Relaxed structures: amorphous SiO2/HfO2 with an oxide layer of 75% Ge and 25% Eu

Each slab has the added oxide between SiO2 below and HfO2 above. Learned potentials melted, quenched and relaxed it. DFT then relaxed only its middle, for up to 12 steps.

A slab (Eu2Ge6Hf24O111Si24), relaxed in r2SCAN:
167
Lattice="10.5 0 0 0 10.5 0 0 0 29" pbc="T T F"
O 4.05 3.231 5.133
O 6.595 4.036 5.206
O 1.349 4.02 5.386
O 7.47 6.649 5.396
O 6.12 1.372 5.543
O 3.249 5.728 5.616
O 5.039 7.69 5.551
Si 5.555 2.891 5.718
O 9.084 4.483 5.804
O 6.96 9.418 5.753
Si 2.902 4.169 5.866
Si 7.578 5.099 5.97
Si 6.583 7.89 6.032
O 8.576 0.774 6.224
Si 0.034 3.964 6.37
Si 3.808 7.034 6.38
Si 7.029 0.372 6.479
O 2.605 8.134 6.49
O 0.534 10.145 6.722
O 0.008 2.388 6.758
Si 9.966 0.881 7.034
O 5.448 2.96 7.324
Si 1.488 8.949 7.376
O 2.979 3.756 7.457
O 6.995 5.216 7.505
O 0.316 5.029 7.562
O 6.71 7.757 7.657
O 4.504 6.445 7.754
O 0.514 7.755 7.931
O 6.599 0.377 8.103
Si 6.077 6.374 8.224
Si 4.164 3.02 8.281
O 2.411 9.719 8.461
O 9.461 0.794 8.564
Si 0.559 6.25 8.572
O 3.743 1.508 8.69
Si 2.615 0.576 9.31
O 1.321 1.502 9.303
O 2.067 6.155 9.259
O 4.379 3.797 9.642
Si 6.408 0.329 9.737
Si 10.314 1.321 9.799
O 6.157 6.377 9.847
O 10.038 6.141 9.869
O 5.286 9.678 10.062
O 9.785 2.785 10.241
O 5.937 1.785 10.288
O 7.675 0.027 10.717
Si 2.671 6.571 10.725
O 3.193 8.101 10.711
O 3.005 0.171 10.824
Si 5.134 3.038 10.874
O 10.176 0.259 11.004
Si 4.026 9.43 11.067
Si 5.619 5.746 11.244
O 6.14 4.209 11.325
O 3.981 5.783 11.29
Si 10.299 6.029 11.49
O 1.396 6.32 11.723
Si 9.991 2.983 11.845
Si 8.778 0.339 11.883
O 4.024 2.615 11.965
O 9.862 4.572 12.121
O 1.006 2.443 12.169
O 9.394 7.103 12.316
O 8.909 1.904 12.496
O 6.212 6.426 12.629
O 4.477 9.392 12.609
Ge 2.556 2.657 12.906
O 8.921 9.634 12.948
O 6.651 0.686 13.272
Si 9.572 8.242 13.47
O 2.299 4.274 13.554
O 6.1 3.811 13.848
O 0.68 8.224 13.776
Ge 5.513 9.99 13.855
O 2.968 1.397 14.062
Ge 5.966 5.52 14.128
O 4.333 5.901 14.681
Hf 6.533 2.14 14.752
O 8.928 7.995 14.946
O 5.879 8.673 14.943
O 2.734 9.328 14.919
O 0.613 0.678 14.987
Ge 2.897 4.99 15.035
Si 2.175 0.373 15.062
O 5.158 0.55 15.336
Ge 1.531 8.079 15.29
O 8.2 2.226 15.588
O 6.884 5.688 15.664
O 1.88 6.356 15.726
O 2.773 3.748 16.268
O 5.521 3.148 16.42
O 2.612 0.695 16.632
Eu 10.066 1.833 16.564
O 0.737 8.779 16.728
Hf 9.098 8.655 16.795
Hf 5.497 9.422 16.787
Ge 6.118 4.771 16.97
Hf 3.972 2.085 17.315
O 7.129 8.343 17.418
O 3.853 8.732 17.622
O 8.986 10.476 17.574
O 5.525 0.698 17.741
O 4.708 5.531 17.738
O 10.268 3.78 17.769
Eu 2.075 5.056 18.139
O 9.351 7.408 18.312
O 7.084 4.368 18.409
Hf 2.093 9.888 18.416
O 0.717 0.976 18.457
O 3.568 3.446 18.747
O 1.992 7.345 18.796
O 3.384 0.941 19.021
Hf 9.247 4.168 19.37
Hf 7.357 7.631 19.37
Hf 9.667 0.355 19.512
Hf 4.108 7.535 19.451
O 5.757 8.975 19.528
Hf 5.17 0.488 19.738
Hf 5.131 4.343 19.674
O 0.452 5.35 19.706
O 0.564 9.347 19.713
O 5.844 6.386 19.778
Hf 0.212 7.33 19.778
O 8.844 2.243 19.963
O 5.693 2.382 19.966
O 3.4 5.664 20.093
O 8.435 5.943 20.135
O 3.219 9.246 20.133
O 8.379 9.26 20.117
O 4.458 0.525 21.705
O 9.706 0.526 21.698
O 4.455 4.021 21.706
O 9.705 4.023 21.701
O 4.453 7.519 21.699
O 9.702 7.521 21.694
O 1.928 0.524 21.899
O 7.175 0.521 21.896
O 1.925 4.022 21.9
O 7.174 4.02 21.898
O 1.921 7.522 21.889
O 7.173 7.521 21.888
Hf 3.042 2.274 22.19
Hf 8.29 2.271 22.183
Hf 3.039 5.774 22.183
Hf 8.289 5.772 22.177
Hf 3.039 9.271 22.181
Hf 8.289 9.271 22.175
Hf 0.452 0.521 23.286
Hf 5.703 0.519 23.29
Hf 0.45 4.022 23.289
Hf 5.703 4.02 23.291
Hf 0.45 7.521 23.281
Hf 5.702 7.519 23.283
O 1.596 2.272 23.713
O 4.404 2.274 23.669
O 6.847 2.268 23.709
O 9.653 2.274 23.66
O 1.594 5.775 23.707
O 4.403 5.775 23.661
O 6.847 5.772 23.705
O 9.652 5.777 23.656
O 1.597 9.269 23.706
O 4.405 9.27 23.656
O 6.848 9.267 23.706
O 9.654 9.273 23.651

A slab (Eu2Ge6Hf24O111Si24), relaxed in r2SCAN:
167
Lattice="10.5 0 0 0 10.5 0 0 0 29" pbc="T T F"
O 5.556 5.339 5.19
O 2.915 6.08 5.217
O 3.831 10.454 5.229
O 4.749 7.971 5.311
O 6.627 9.704 5.333
O 1.243 9.675 5.464
O 7.293 3.114 5.742
Si 4.431 6.442 5.695
O 9.223 9.119 5.732
O 0.517 7.113 5.849
Si 5.069 9.499 5.769
O 1.045 4.351 5.851
Si 2.395 0.167 6.027
O 1.891 1.73 6.082
Si 1.555 5.878 6.106
O 9.864 2.401 6.154
Si 6.113 4.17 6.188
Si 0.204 8.68 6.241
Si 7.862 9.688 6.41
Si 0.844 2.901 6.587
Si 8.362 2.306 6.72
O 4.822 3.277 6.661
O 8.015 0.734 6.899
O 4.457 6.346 7.309
O 5.171 9.845 7.368
O 6.718 4.893 7.527
O 2.683 10.059 7.514
O 7.599 8.615 7.625
O 1.917 5.953 7.688
O 0.293 8.938 7.848
Si 4.509 2.993 8.24
O 8.348 3.036 8.19
O 0.941 3.118 8.2
Si 4.021 10.445 8.35
O 3.85 1.557 8.439
Si 3.371 5.82 8.372
Si 7.117 3.914 8.771
O 3.652 4.265 8.79
O 5.876 2.958 9.125
Si 7.45 8.978 9.19
O 0.516 0.588 9.278
Si 10.344 9.607 9.264
O 8.756 9.877 9.479
Si 0.965 2.128 9.58
O 3.737 6.689 9.688
O 7.352 7.497 9.767
O 3.451 10.003 9.808
O 6.224 9.819 9.862
O 7.658 4.823 9.997
O 2.385 1.935 10.428
O 0.099 8.533 10.47
O 10.407 2.794 10.623
Si 7.455 6.243 10.753
Si 3.179 0.596 11.002
Si 4.464 6.847 11.138
O 5.933 6.138 11.387
Si 5.595 9.724 11.39
O 4.658 8.403 11.465
O 4.716 0.592 11.598
O 8.825 6.628 11.584
Si 9.984 7.797 11.809
O 3.371 6.148 12.118
O 2.188 0.108 12.215
O 1.209 4.576 12.195
Ge 0.024 3.307 12.28
O 0.823 7.139 12.446
O 6.724 9.511 12.511
Si 1.864 5.945 12.683
O 8.571 1.025 12.945
O 9.416 8.849 12.894
O 8.998 3.688 13.035
O 0.706 2.124 13.408
Si 2.062 1.183 13.453
Ge 8.142 9.911 13.455
O 3.391 2.024 13.561
Ge 8.238 2.398 14.008
O 2.248 5.952 14.278
O 4.448 7.9 14.269
O 6.61 2.596 14.421
O 1.672 0.385 14.836
Ge 4.037 6.348 14.813
O 7.925 9.896 15.183
Eu 4.652 2.468 15.256
O 4.426 4.753 15.27
O 10.393 5.225 15.383
O 9.114 2.019 15.524
Eu 3.005 9.165 15.546
O 2.026 3.235 15.876
Hf 0.53 1.761 15.982
O 4.266 0.305 16.143
Hf 1.778 5.115 16.146
O 3.17 6.909 16.346
Si 9.564 5.469 16.737
O 10.361 0.175 16.874
Hf 8.415 0.141 16.982
O 8.841 6.875 16.997
O 8.664 4.242 17.272
O 5.394 2.403 17.808
O 0.379 5.452 17.758
O 2.919 9.069 17.839
O 0.342 2.525 17.918
O 6.548 0.2 18.042
O 2.743 5.184 18.014
O 0.389 8.376 17.994
O 5.297 8.559 17.95
Hf 4.248 0.179 18.133
O 2.977 1.896 18.077
O 5.223 5.4 18.166
Hf 3.951 7.086 18.313
O 8.416 1.669 18.478
Ge 9.361 7.662 18.545
O 8.402 9.196 18.477
Ge 9.259 3.235 18.628
Hf 3.943 3.651 18.564
Hf 6.572 1.919 19.366
O 7.755 7.049 19.398
Hf 6.564 8.897 19.394
Hf 1.474 9.039 19.496
Hf 1.484 1.764 19.554
O 7.715 3.734 19.58
Hf 1.327 5.391 19.576
Hf 6.597 5.438 19.603
O 2.726 0.142 19.716
O 2.477 7.137 19.674
O 2.442 3.629 19.937
O 0.201 0.162 19.992
O 5.386 0.173 20.026
O 10.351 3.764 19.981
O 10.342 6.987 19.997
O 5.267 7.16 20.034
O 5.256 3.599 20.066
O 1.163 1.892 21.643
O 6.413 1.892 21.641
O 1.164 5.393 21.645
O 6.414 5.394 21.643
O 1.167 8.887 21.648
O 6.415 8.89 21.644
O 3.886 1.9 21.837
O 9.136 1.891 21.835
O 3.885 5.403 21.839
O 9.137 5.395 21.839
O 3.886 8.898 21.838
O 9.138 8.892 21.838
Hf 5.001 0.148 22.125
Hf 10.252 0.143 22.126
Hf 10.251 3.644 22.126
Hf 5.001 3.651 22.125
Hf 5.004 7.149 22.127
Hf 10.255 7.144 22.13
Hf 2.416 1.899 23.227
Hf 7.664 1.892 23.226
Hf 2.416 5.399 23.231
Hf 7.666 5.393 23.228
Hf 2.418 8.896 23.232
Hf 7.667 8.892 23.228
O 1.12 0.148 23.601
O 3.562 0.15 23.65
O 6.369 0.146 23.6
O 8.811 0.142 23.65
O 1.12 3.649 23.601
O 6.37 3.647 23.599
O 8.811 3.641 23.649
O 1.125 7.143 23.606
O 6.374 7.144 23.601
O 3.562 3.65 23.651
O 8.816 7.144 23.656
O 3.568 7.151 23.658

A slab (Eu2Ge6Hf24O111Si24), relaxed in r2SCAN:
167
Lattice="10.5 0 0 0 10.5 0 0 0 29" pbc="T T F"
O 7.792 6.409 5.2
O 9.318 0.576 5.313
O 5.131 6.697 5.308
O 0.735 9.336 5.337
O 4.4 3.028 5.39
O 6.5 4.325 5.353
O 9.634 3.344 5.484
O 7.236 1.981 5.638
O 1.735 3.892 5.575
O 2.828 7.731 5.597
O 10.344 5.91 5.691
Si 6.416 5.857 5.774
Si 8.843 1.992 5.974
Si 5.953 2.95 5.955
O 9.013 8.357 5.953
Si 9.833 9.723 6.05
Si 0.259 4.372 6.094
Si 9.035 6.769 6.155
Si 2.049 9.017 6.195
Si 3.193 3.701 6.303
O 2.794 10.474 6.302
Si 3.943 6.858 6.41
O 3.531 5.275 6.784
O 3.059 2.506 7.425
O 6.294 5.914 7.404
O 9.304 1.963 7.543
O 5.747 2.725 7.544
O 4.352 7.884 7.647
O 9.842 10.011 7.65
Si 2.815 0.906 7.655
O 0.318 4.396 7.722
O 8.743 6.346 7.728
O 1.593 8.544 7.677
O 1.346 0.961 8.346
Si 10.226 0.905 8.377
O 3.918 0.04 8.54
Si 7.461 5.685 8.506
O 7.516 4.09 8.823
Si 4.184 8.941 8.912
Si 6.31 3.05 9.027
O 1.455 6.318 9.12
Si 0.608 4.941 9.205
Si 1.505 7.932 9.171
O 6.743 1.729 9.84
O 2.922 8.411 9.825
O 5.524 8.902 9.787
O 9.815 0.963 9.917
O 1.481 3.782 9.928
O 6.784 6.305 9.862
O 0.206 8.468 9.955
O 5.458 3.985 10.066
O 9.749 5.216 10.077
O 8.048 8.848 10.508
Si 6.239 5.16 10.937
Si 9.552 8.623 11.082
Si 6.514 8.95 11.057
Si 6.937 1.409 11.435
Si 1.853 3.184 11.377
O 3.306 2.425 11.457
Si 9.929 1.074 11.557
Si 9.181 5.581 11.569
O 7.662 4.958 11.732
O 6.439 10.414 11.743
O 0.714 2.09 11.762
O 9.399 7.18 11.839
O 8.452 1.684 11.92
O 5.082 5.442 12.03
O 10.008 9.948 11.97
O 6.073 7.885 12.2
O 5.887 2.326 12.281
O 2.177 4.558 12.273
O 10.074 4.793 12.643
Si 4.335 2.186 12.689
Ge 3.689 4.996 13.026
O 3.946 0.801 13.379
Ge 5.334 7.373 13.732
O 4.109 3.406 13.829
O 3.694 6.539 13.833
O 10.183 1.287 13.946
Ge 10.449 5.094 14.322
O 1.98 9.487 14.426
O 4.875 8.88 14.54
Ge 3.669 10.085 14.598
O 6.412 6.439 14.666
O 0.027 6.769 14.706
Ge 0.576 0.087 14.781
O 1.09 3.924 14.934
O 9.049 4.249 15.139
O 6.253 2.452 15.673
Hf 10.174 2.605 15.731
Eu 6.97 4.658 15.826
O 10.256 9.52 15.898
O 1.281 1.262 15.96
O 3.773 0.547 16.073
Hf 4.357 2.586 16.206
Hf 0.881 7.73 16.242
O 4.572 4.647 16.308
O 8.865 1.265 16.435
O 1.778 6.068 16.72
Hf 7.116 1.541 17.444
O 2.232 8.837 17.415
Ge 4.557 5.956 17.485
O 4.537 7.688 17.547
Hf 2.201 0.278 17.596
O 2.857 2.924 17.587
O 0.044 3.303 17.644
O 7.27 9.907 17.569
O 9.993 7.902 17.656
O 7.463 3.53 17.764
O 5.155 1.964 17.94
O 6.29 5.862 17.94
Hf 9.261 10.003 17.869
Hf 1.608 4.606 18.029
O 0.433 0.57 18.51
O 3.394 5.726 18.827
Eu 6.731 8.096 18.898
O 8.526 1.212 18.953
O 3.238 0.589 19.165
O 0.66 5.69 19.273
Hf 3.23 7.851 19.289
Hf 10.151 2.306 19.43
Hf 3.665 2.467 19.45
Hf 7.103 4.585 19.397
O 8.236 6.295 19.485
Hf 10.028 7.212 19.574
O 8.792 8.967 19.699
O 1.694 3.244 19.831
O 5.231 3.755 19.917
O 1.48 8.475 19.929
O 4.903 8.707 19.923
O 8.766 3.657 19.996
O 3.358 2.287 21.56
O 6.859 2.288 21.561
O 10.361 2.286 21.56
O 3.362 7.539 21.552
O 6.863 7.538 21.553
O 10.361 7.538 21.552
O 3.358 4.813 21.747
O 6.86 4.814 21.749
O 10.361 4.813 21.75
O 3.366 10.066 21.748
O 6.864 10.067 21.746
O 10.361 10.065 21.749
Hf 1.609 3.696 22.042
Hf 5.109 3.699 22.039
Hf 8.609 3.698 22.041
Hf 1.613 8.95 22.032
Hf 5.114 8.95 22.033
Hf 8.611 8.949 22.035
Hf 3.364 1.033 23.142
Hf 6.863 1.034 23.143
Hf 10.362 1.033 23.143
Hf 3.36 6.286 23.135
Hf 6.861 6.286 23.137
Hf 10.362 6.285 23.137
O 1.609 2.326 23.518
O 5.106 2.33 23.515
O 8.613 2.329 23.515
O 1.61 7.578 23.505
O 5.111 7.581 23.507
O 8.614 7.579 23.509
O 1.611 5.136 23.567
O 5.109 5.14 23.561
O 8.61 5.138 23.564
O 1.614 10.384 23.562
O 5.116 10.387 23.564
O 8.609 10.385 23.567

A slab (Eu2Ge6Hf24O111Si24), relaxed in r2SCAN:
167
Lattice="10.5 0 0 0 10.5 0 0 0 29" pbc="T T F"
O 3.676 7.601 5.156
O 3.082 10.198 5.289
O 2.661 4.949 5.446
O 5.307 5.463 5.371
O 2.122 2.226 5.452
O 0.123 4.007 5.647
O 5.762 9.239 5.662
Si 3.829 6.07 5.753
Si 4.127 9.036 5.835
O 0.396 0.261 5.88
O 7.866 4.524 5.904
O 7.292 7.121 5.896
Si 1.979 0.696 6.028
O 8.884 2.026 6.005
Si 1.704 3.715 6.009
O 8.358 9.813 5.959
Si 9.169 3.607 6.33
Si 6.698 5.622 6.252
Si 7.172 8.71 6.328
Si 9.377 0.523 6.458
O 3.804 6.419 7.335
O 4.008 9.13 7.451
O 2.336 0.606 7.623
O 1.901 3.538 7.611
O 6.119 5.39 7.803
O 9.402 3.874 7.915
O 7.287 8.563 7.962
O 9.405 0.626 8.085
O 8.967 6.445 8.198
Si 3.455 10.267 8.447
Si 4.685 5.792 8.527
Si 9.754 5.168 8.82
O 0.86 5.498 8.872
Si 8.414 7.812 8.873
O 9.785 8.811 8.911
O 4.608 0.813 8.969
Si 2.015 4.327 8.987
O 3.581 4.743 9.198
Si 9.802 10.375 9.42
O 5.039 6.808 9.695
O 2.739 9.434 9.713
O 1.498 3.216 10.029
O 0.581 0.684 10.076
O 9.149 4.781 10.264
O 8.047 7.904 10.478
Si 4.672 1.163 10.586
O 8.648 10.453 10.57
Si 1.581 1.781 10.762
O 3.105 1.345 10.89
O 5.446 2.57 10.874
O 0.899 7.712 10.883
Si 2.16 8.754 11.087
Ge 4.633 6.699 11.393
O 5.174 10.364 11.441
Si 8.387 9.153 11.521
O 3.268 7.747 11.728
Si 8.671 4.771 11.803
O 7.121 4.387 11.942
O 4.611 5.018 11.893
O 1.31 5.212 11.863
Si 5.622 3.726 12.05
O 5.906 7.678 11.984
O 1.602 9.871 12.206
O 1.249 2.197 12.303
Ge 0.414 6.721 12.258
O 9.223 6.189 12.408
O 9.736 8.958 12.425
Si 5.709 9.212 12.49
O 9.51 3.611 12.64
O 7.303 9.561 12.663
Ge 0.844 3.813 12.761
Si 0.243 10.079 13.139
O 5.356 2.926 13.403
O 9.825 0.852 13.585
O 1.098 7.073 13.828
O 4.854 9.023 13.82
O 0.823 3.942 14.486
O 0.55 9.509 14.64
Hf 9.476 2.66 14.719
Si 4.89 2.237 14.831
O 5.532 0.73 14.904
O 3.303 2.252 15.025
O 9.297 7.686 15.003
Si 0.406 7.907 15.042
O 8.34 4.123 15.352
O 6.145 6.278 15.481
Ge 5.122 9.615 15.451
O 3.593 4.862 15.568
Eu 8.653 9.922 15.623
O 8.226 1.632 15.87
O 5.702 3.006 15.981
O 0.384 2.235 16.107
Hf 2.186 3.588 16.121
O 6.659 9.012 16.175
Eu 8.137 6.247 16.265
O 3.746 9.128 16.342
Ge 4.903 5.555 16.43
O 0.936 7.832 16.53
Hf 7.346 3.15 17.032
O 9.854 0.193 17.534
Ge 0.822 1.245 17.505
O 8.793 8.613 17.547
O 1.708 4.852 17.597
O 2.352 2.188 17.692
O 5.886 4.676 17.721
O 4.279 6.668 17.682
O 8.703 4.461 17.809
O 5.429 10.194 18.066
O 1.833 10.278 18.142
Hf 0.31 8.629 18.291
Hf 3.735 8.676 18.279
Hf 6.932 8.713 18.324
O 7.409 6.754 18.567
O 7.4 1.847 18.74
O 10.295 6.863 19.01
O 2.127 7.758 19.003
O 0.352 1.799 19.264
Hf 1.774 5.739 19.303
Hf 5.484 5.864 19.401
O 5.336 7.944 19.371
Hf 9.133 0.769 19.524
Hf 5.652 0.954 19.531
Hf 8.924 5.475 19.478
Hf 2.485 1.224 19.611
O 4.165 2.186 19.596
O 3.665 5.078 19.94
O 7.372 9.99 19.898
O 10.365 9.75 19.991
O 3.715 10.117 19.966
O 0.211 4.614 20.053
O 7.107 4.719 20.092
O 1.964 0.691 21.62
O 5.464 0.694 21.615
O 8.955 0.693 21.617
O 1.966 5.942 21.625
O 5.468 5.945 21.627
O 8.957 5.943 21.629
O 1.968 3.413 21.814
O 5.465 3.416 21.819
O 8.963 3.417 21.817
O 1.967 8.663 21.816
O 5.47 8.663 21.82
O 8.966 8.663 21.816
Hf 0.216 4.53 22.106
Hf 3.717 4.53 22.107
Hf 7.214 4.533 22.11
Hf 0.215 9.778 22.102
Hf 3.719 9.777 22.1
Hf 7.216 9.779 22.101
Hf 1.966 1.941 23.204
Hf 5.464 1.939 23.203
Hf 8.962 1.942 23.203
Hf 1.967 7.193 23.208
Hf 5.468 7.192 23.213
Hf 8.965 7.194 23.212
O 0.208 0.646 23.573
O 3.718 0.643 23.573
O 7.211 0.646 23.575
O 0.217 3.086 23.626
O 3.713 3.086 23.633
O 7.214 3.088 23.633
O 0.217 5.896 23.58
O 3.716 5.896 23.582
O 7.213 5.896 23.591
O 0.217 8.339 23.631
O 3.717 8.338 23.631
O 7.219 8.341 23.635

A slab (Eu2Ge6Hf24O111Si24), relaxed in r2SCAN:
167
Lattice="10.5 0 0 0 10.5 0 0 0 29" pbc="T T F"
O 2.317 4.683 5.129
O 4.77 3.497 5.322
O 10.159 4.002 5.291
O 4.715 6.122 5.399
O 7.372 3.883 5.681
Si 3.841 4.795 5.721
O 1.594 2.268 5.902
Si 1.159 3.825 5.917
O 6.919 7.622 5.933
O 6.469 1.469 6.154
Si 6.066 3.047 6.205
Si 8.874 3.632 6.243
O 2.811 0.039 6.275
O 8.157 9.908 6.276
Si 5.41 7.195 6.409
O 8.982 2.022 6.536
O 4.389 8.449 6.477
O 9.612 7.793 6.689
Si 7.846 0.887 6.832
Si 8.081 8.376 6.817
Si 2.26 1.358 7.051
Si 3.17 9.232 7.168
O 3.602 4.779 7.32
O 1.856 8.238 7.335
O 1.033 4.197 7.504
O 8.996 4.578 7.565
O 5.712 3.369 7.777
Si 0.318 7.854 7.81
O 3.384 2.216 7.864
O 5.585 6.609 7.924
O 1.217 0.791 8.154
Si 4.162 3.597 8.262
O 7.768 0.681 8.417
Si 10.361 4.846 8.418
O 7.567 8.204 8.376
O 3.718 9.927 8.544
O 0.245 6.421 8.584
O 10.392 9.069 8.787
Si 6.502 7.272 9.09
Si 0.539 10.454 9.337
O 3.955 3.722 9.83
O 5.485 8.251 9.85
Si 8.282 1.101 9.9
O 10.031 4.394 9.947
O 9.858 0.775 10.043
Si 3.311 9.847 10.118
O 7.136 6.322 10.221
O 8.137 2.67 10.291
O 1.751 10.236 10.377
O 4.003 6.067 10.727
O 4.309 0.358 10.919
Si 4.659 7.495 11.023
O 3.358 8.451 10.962
O 7.505 0.253 11.07
Si 8.962 3.841 11.057
Si 3.995 4.539 11.216
O 7.939 4.826 11.909
Si 7.275 6.413 11.923
O 5.23 4.146 12.123
O 2.646 4.276 12.129
O 8.614 7.38 12.142
O 5.813 7.28 12.169
O 9.915 3.341 12.305
Ge 4.085 0.304 12.643
Si 7.279 0.606 12.62
O 1.018 7.819 12.807
O 3.003 1.611 12.926
O 7.395 2.106 13.042
O 5.787 0.089 13.228
Ge 9.922 7.243 13.287
O 3.212 9.444 13.27
Ge 2.713 3.22 13.514
Si 10.217 4.025 13.732
Si 1.746 8.96 13.729
O 0.617 10.16 13.746
O 8.301 10.289 13.665
Eu 6.407 3.802 13.838
O 10.248 5.624 13.78
O 7.044 6.043 13.824
O 1.137 3.46 14.299
Si 9.708 9.91 14.497
O 4.063 3.346 14.665
O 9.492 8.292 14.666
O 8.951 3.66 14.804
O 4.383 6.85 15.068
O 2.031 8.369 15.238
Ge 6.104 6.491 15.251
Eu 6.673 10.074 15.495
O 2.232 1.286 15.721
O 4.56 9.742 15.734
O 9.704 0.211 15.893
Ge 3.653 8.271 15.894
O 6.352 4.921 16.076
O 6.573 7.899 16.212
O 5.861 1.488 16.429
Hf 3.829 2.209 16.364
Ge 8.948 3.989 16.528
Hf 0.775 1.012 17.012
O 10.188 2.901 17.215
O 9.724 5.415 17.191
O 7.748 3.239 17.627
O 4.23 3.847 17.568
O 1.948 6.01 17.618
O 3.881 7.981 17.662
O 2.039 2.697 17.806
O 7.392 9.855 17.786
O 1.654 10.013 17.84
O 3.992 1.078 18.12
Hf 0.977 4.413 18.052
O 7.372 6.291 18.051
Hf 6.106 4.528 18.18
Hf 6.111 7.939 18.268
Hf 6.011 0.891 18.41
O 9.892 0.951 18.902
O 5.095 6.175 18.929
Hf 3.125 6.467 19.095
O 9.799 8.026 19.061
O 5.18 9.643 19.088
O 5.535 2.726 19.24
Hf 3.091 9.877 19.157
Hf 3.482 2.747 19.342
Hf 8.886 6.266 19.278
Hf 8.843 9.72 19.306
Hf 8.906 2.73 19.375
O 10.098 4.432 19.537
O 2.391 4.548 19.735
O 7.538 1.102 19.817
O 7.519 4.478 19.837
O 7.398 8.112 19.847
O 2.378 1.112 19.94
O 2.35 8.105 19.86
O 3.484 2.822 21.461
O 8.735 2.82 21.465
O 3.48 6.33 21.459
O 8.732 6.319 21.463
O 3.486 9.821 21.457
O 8.738 9.814 21.465
O 0.959 2.823 21.653
O 6.212 2.821 21.659
O 0.956 6.323 21.653
O 6.207 6.321 21.655
O 0.961 9.822 21.652
O 6.212 9.82 21.658
Hf 2.077 1.072 21.942
Hf 2.073 4.574 21.944
Hf 7.324 4.573 21.949
Hf 2.076 8.072 21.941
Hf 7.325 8.071 21.948
Hf 7.327 1.07 21.951
Hf 4.74 2.82 23.045
Hf 9.992 2.82 23.046
Hf 4.737 6.322 23.044
Hf 9.989 6.321 23.045
Hf 4.739 9.819 23.043
Hf 9.994 9.818 23.044
O 3.448 1.073 23.414
O 8.701 1.072 23.42
O 3.444 4.576 23.415
O 8.698 4.573 23.419
O 3.447 8.077 23.415
O 8.698 8.07 23.421
O 0.641 1.069 23.466
O 5.888 1.07 23.471
O 0.638 4.571 23.468
O 5.885 4.571 23.471
O 0.64 8.071 23.468
O 5.888 8.069 23.471
